Relaxed point defects in Zr3SiO8 (I-42m)

Each is one defect in a periodic cell, named by the atoms that it adds and removes. Nearby atoms may have rearranged, and its site needn't be the most stable one. Unless it was free, the lattice is the bulk crystal's, which may come from another functional.

One interstitial Cl atom (ClO64Si8Zr24, net moment 1 μB), relaxed in r2SCAN with the lattice free:
97
Lattice="0.0058 9.9005 -0.0787 -10.1167 -9.9062 0.0925 -0.0235 -19.8821 10.6605" pbc="T T T"
Si -2.41 2.508 0.001
Zr -5.002 4.916 0.006
Zr -9.902 -4.954 0.055
Zr -10.048 -0.145 0.076
Zr -5.059 0.129 0.064
O -9.961 -2.23 0.472
O -8.137 -1.279 0.794
O -3.593 -1.289 0.831
O -3.406 3.547 0.845
Cl -1.777 6.336 0.77
O -8.489 -6.41 0.91
O -6.386 -3.419 0.908
O -6.538 1.477 0.919
O -1.437 1.522 0.907
O -4.097 1.068 1.701
O -9.127 -9.004 1.783
O -6.013 -5.919 1.795
O -9.107 -4.062 1.804
O -4.152 -4.09 1.821
O -5.882 -0.894 1.802
O -0.871 3.985 1.761
O -1.032 -0.807 1.872
Zr -0.133 2.308 2.648
Zr -7.592 -10.023 2.688
Zr -7.678 -5.108 2.724
Zr -2.58 -5.134 2.738
Zr -5.177 -2.608 2.704
Zr -0.125 -2.5 2.664
Zr -2.688 -0.062 2.665
Zr -5.216 -7.488 2.794
O -8.637 -11.507 3.609
O -8.658 -6.602 3.64
O -6.749 -3.508 3.612
O -1.659 -3.51 3.613
O -3.578 -1.644 3.563
O -6.759 -8.44 3.678
O -1.724 -8.43 3.689
O -3.617 -6.59 3.676
O -4.162 -4.044 4.443
O -1.136 -1.09 4.414
O -9.209 -13.946 4.526
O -6.214 -10.986 4.477
O -9.278 -8.965 4.486
O -4.191 -9.015 4.478
O -6.193 -6.028 4.461
O -1.163 -6.018 4.471
Zr -2.637 -12.457 5.343
Zr -7.722 -12.441 5.345
Si -0.138 -9.982 5.338
Si -0.111 -5.023 5.301
Zr -7.732 -17.42 5.431
Si -5.169 -14.934 5.395
Si -5.198 -10.003 5.362
Zr -2.658 -7.496 5.356
O -9.251 -11.013 6.193
O -4.233 -11.036 6.228
O -6.195 -8.995 6.233
O -1.138 -8.992 6.247
O -4.201 -6.059 6.206
O -1.092 -4.012 6.184
O -9.252 -15.956 6.276
O -6.156 -13.91 6.265
O -3.536 -13.415 7.037
O -6.767 -11.517 7.044
O -1.692 -11.486 7.024
O -3.584 -8.437 7.03
O -1.676 -6.559 7.042
O -8.644 -18.364 7.106
O -6.745 -16.473 7.115
O -8.627 -13.386 7.053
Zr -5.156 -12.463 7.88
Zr -0.075 -12.374 7.895
Zr -0.037 -7.42 7.934
Zr -5.113 -17.3 8.01
Zr -7.604 -14.838 8.013
Zr -2.505 -14.85 8.045
Zr -2.433 -9.823 7.966
Zr -7.592 -19.8 8.083
O -9.116 -20.861 8.95
O -5.923 -18.955 8.949
O -5.95 -14.071 8.857
O -0.866 -13.967 8.888
O -3.959 -11 8.947
O -0.846 -9.011 8.887
O -9.08 -15.892 8.96
O -4.027 -15.868 8.969
O -3.682 -13.367 9.612
O -1.618 -11.286 9.58
O -6.372 -21.414 9.708
O -8.321 -23.477 9.829
O -8.468 -18.453 9.767
O -3.427 -18.414 9.801
O -6.461 -16.463 9.795
O -1.411 -16.392 9.771
Si -3.031 -11.937 10.056
Si -7.377 -22.363 10.62
Si -7.529 -17.424 10.643
